Relaxed surfaces of PdSnS2IrSb (Pca21)

Miller indices refer to the conventional cell with roughly a = 6.1 Å, b = 12.2 Å, c = 6.1 Å. A slab's termination, or an adsorbate's site, needn't be the most stable one. Unless it was free, the lattice is the bulk crystal's, which may come from another functional.

A (010) slab (4 Ir, 4 Pd, 8 S, 4 Sb and 4 Sn atoms), relaxed in r2SCAN+rVV10:
24
Lattice="6.0811 0 0 0 6.1005 0 0 0 24.9719" pbc="T T F"
S 5.163 0.808 7.234
S 2.122 2.242 7.234
Ir 2.992 0.137 7.903
Ir 6.033 2.913 7.903
Sb 3.686 3.782 8.461
Sb 0.646 5.369 8.461
Sn 3.747 0.726 10.269
Sn 0.706 2.325 10.269
Pd 3.071 3.14 11.012
Pd 0.031 6.011 11.012
S 5.362 3.764 11.711
S 2.321 5.387 11.711
S 5.362 0.714 13.261
S 2.321 2.337 13.261
Pd 3.071 0.089 13.96
Pd 0.031 2.961 13.96
Sn 3.747 3.776 14.703
Sn 0.706 5.375 14.703
Sb 3.686 0.731 16.511
Sb 0.646 2.319 16.511
Ir 2.992 3.188 17.069
Ir 6.033 5.963 17.069
S 5.163 3.859 17.738
S 2.122 5.292 17.738

A (010) slab with CO added as an adsorbate (1 C, 4 Ir, 1 O, 4 Pd, 8 S, 4 Sb and 4 Sn atoms), relaxed in r2SCAN+rVV10 with the first 12 atoms held:
26
Lattice="6.0811 0 0 0 6.1005 0 0 0 24.9719" pbc="T T F"
S 5.163 0.808 5.984
S 2.122 2.242 5.984
Ir 2.992 0.137 6.653
Ir 6.033 2.913 6.653
Sb 3.686 3.782 7.211
Sb 0.646 5.369 7.211
Sn 3.747 0.726 9.019
Sn 0.706 2.325 9.019
Pd 3.071 3.14 9.762
Pd 0.031 6.011 9.762
S 5.362 3.764 10.461
S 2.321 5.387 10.461
S 5.354 0.711 11.99
S 2.308 2.334 11.997
Pd 3.047 0.075 12.685
Pd 0.023 2.982 12.686
Sn 3.73 3.776 13.416
Sn 0.663 5.411 13.506
Sb 3.644 0.742 15.217
Sb 0.636 2.391 15.223
Ir 2.991 3.207 15.792
Ir 6.007 6.071 16.007
S 5.16 3.845 16.485
S 2.196 5.311 16.545
C 5.671 0.579 17.763
O 5.492 0.954 18.828

A (010) slab (4 Ir, 4 Pd, 8 S, 4 Sb and 4 Sn atoms), relaxed in HSE06+D4 with the first 12 atoms held:
24
Lattice="6.0811 0 0 0 6.1005 0 0 0 24.9719" pbc="T T F"
S 5.163 0.808 5.984
S 2.122 2.242 5.984
Ir 2.992 0.137 6.653
Ir 6.033 2.913 6.653
Sb 3.686 3.782 7.211
Sb 0.646 5.369 7.211
Sn 3.747 0.726 9.019
Sn 0.706 2.325 9.019
Pd 3.071 3.14 9.762
Pd 0.031 6.011 9.762
S 5.362 3.764 10.461
S 2.321 5.387 10.461
S 5.372 0.713 11.978
S 2.331 2.338 11.978
Pd 3.08 0.095 12.643
Pd 0.039 2.956 12.643
Sn 3.764 3.787 13.379
Sn 0.723 5.364 13.379
Sb 3.677 0.731 15.16
Sb 0.637 2.319 15.16
Ir 2.983 3.184 15.717
Ir 6.024 5.966 15.717
S 5.156 3.861 16.347
S 2.116 5.29 16.347

A (010) slab with CO added as an adsorbate (1 C, 4 Ir, 1 O, 4 Pd, 8 S, 4 Sb and 4 Sn atoms), relaxed in HSE06+D4 with the first 12 atoms held:
26
Lattice="6.0811 0 0 0 6.1005 0 0 0 24.9719" pbc="T T F"
S 5.163 0.808 5.984
S 2.122 2.242 5.984
Ir 2.992 0.137 6.653
Ir 6.033 2.913 6.653
Sb 3.686 3.782 7.211
Sb 0.646 5.369 7.211
Sn 3.747 0.726 9.019
Sn 0.706 2.325 9.019
Pd 3.071 3.14 9.762
Pd 0.031 6.011 9.762
S 5.362 3.764 10.461
S 2.321 5.387 10.461
S 5.364 0.714 11.949
S 2.319 2.336 11.963
Pd 3.062 0.085 12.624
Pd 0.035 2.977 12.626
Sn 3.749 3.788 13.347
Sn 0.679 5.405 13.429
Sb 3.659 0.743 15.123
Sb 0.646 2.392 15.131
Ir 3.001 3.207 15.704
Ir 6.023 6.068 15.899
S 5.172 3.852 16.362
S 2.207 5.316 16.42
C 5.684 0.565 17.659
O 5.502 0.923 18.72
